Relaxed structures: Pm-3m TbMg(111) on P63/mmc Ru(0001)

1 cell of TbMg(111) on 4 of Ru(0001), with [1-10] along [11-20]; the film is strained by +0.8% and +0.8% in the plane and +0.0% along its normal. The learned potential PET-MAD placed the film on the substrate, for up to three pairs of terminations. DFT then relaxed up to 6 Å on each side of the interface, with the rest of the substrate held and the rest of the film rigid, and the same atoms of each slab alone.

The interface (6 Mg, 24 Ru and 6 Tb atoms), relaxed in r2SCAN+rVV10:
36
Lattice="5.3983 0 0 -2.6992 4.6751 0 0 0 38.4" pbc="T T F"
Ru 0.001 1.557 7.234
Ru 2.7 1.557 7.234
Ru -1.349 3.895 7.234
Ru 1.35 3.895 7.234
Ru 1.35 0.779 9.287
Ru 4.049 0.779 9.287
Ru 0 3.117 9.287
Ru 2.699 3.117 9.287
Ru -0.001 1.557 11.438
Ru 2.699 1.557 11.438
Ru -1.35 3.895 11.438
Ru 1.349 3.895 11.438
Ru 1.337 0.799 13.578
Ru 4.034 0.786 13.57
Ru -0.004 3.117 13.576
Ru 2.674 3.115 13.578
Ru -1.356 3.897 15.631
Ru -0.034 1.552 15.706
Ru 2.709 1.551 15.713
Ru 1.336 3.925 15.705
Ru 1.329 0.727 17.739
Ru -0.048 3.143 17.745
Ru 2.732 3.158 17.74
Ru 4.027 0.79 17.926
Tb 1.375 2.317 19.892
Mg -1.326 3.876 20.137
Tb 4.074 0.757 21.353
Mg 1.352 2.328 22.851
Tb -1.337 3.88 23.515
Mg 4.052 0.768 24.793
Tb 1.353 2.326 25.886
Mg -1.343 3.884 26.896
Tb 4.052 0.764 28.068
Mg 1.356 2.32 29.315
Tb -1.344 3.877 30.067
Mg 4.054 0.763 31.106

The strained slab of Pm-3m TbMg(111) alone (6 Mg and 6 Tb atoms), relaxed in r2SCAN+rVV10:
12
Lattice="5.3983 0 0 -2.6992 4.6751 0 0 0 25.6" pbc="T T F"
Tb 1.352 2.323 6.994
Mg -1.36 3.889 7.948
Tb 4.045 0.766 8.996
Mg 1.349 2.321 10.156
Tb -1.36 3.883 11.194
Mg 4.033 0.767 12.309
Tb 1.334 2.326 13.402
Mg -1.362 3.884 14.412
Tb 4.033 0.763 15.584
Mg 1.337 2.319 16.831
Tb -1.363 3.877 17.583
Mg 4.036 0.762 18.622

The interface (6 Mg, 24 Ru and 6 Tb atoms), relaxed in r2SCAN+rVV10:
36
Lattice="5.3983 0 0 -2.6992 4.6751 0 0 0 38.4" pbc="T T F"
Ru 0.001 1.557 7.129
Ru 2.7 1.557 7.129
Ru -1.349 3.895 7.129
Ru 1.35 3.895 7.129
Ru 1.35 0.779 9.181
Ru 4.049 0.779 9.181
Ru 0 3.117 9.181
Ru 2.699 3.117 9.181
Ru -0.001 1.557 11.333
Ru 2.699 1.557 11.333
Ru -1.35 3.895 11.333
Ru 1.349 3.895 11.333
Ru 1.346 0.778 13.473
Ru 4.035 0.781 13.473
Ru -0.012 3.123 13.473
Ru 2.691 3.119 13.46
Ru -0.003 1.556 15.561
Ru 2.693 1.57 15.587
Ru -1.363 3.89 15.59
Ru 1.352 3.89 15.592
Ru 1.381 0.76 17.643
Ru 4.012 0.761 17.639
Ru -0.004 3.143 17.643
Ru 2.688 3.121 17.73
Mg 0 1.526 19.798
Tb 0 4.64 20.199
Mg 2.702 3.073 21.485
Tb -0.004 1.513 22.895
Mg 0.001 4.625 23.756
Tb 2.706 3.063 24.916
Mg 0.006 1.505 26.009
Tb 0.006 4.617 27.091
Mg 2.707 3.062 28.173
Tb 0.011 1.502 29.337
Mg 0.009 4.62 30.368
Tb 2.709 3.057 31.325

The strained slab of Pm-3m TbMg(111) alone (6 Mg and 6 Tb atoms), relaxed in r2SCAN+rVV10:
12
Lattice="5.3983 0 0 -2.6992 4.6751 0 0 0 25.6" pbc="T T F"
Mg 0.03 1.422 6.965
Tb 0.03 4.54 8.061
Mg 2.734 2.979 8.773
Tb 0.031 1.423 10.04
Mg 0.026 4.544 11.196
Tb 2.725 2.987 12.208
Mg 0.025 1.428 13.302
Tb 0.025 4.541 14.384
Mg 2.726 2.985 15.465
Tb 0.03 1.426 16.629
Mg 0.028 4.543 17.66
Tb 2.728 2.981 18.617
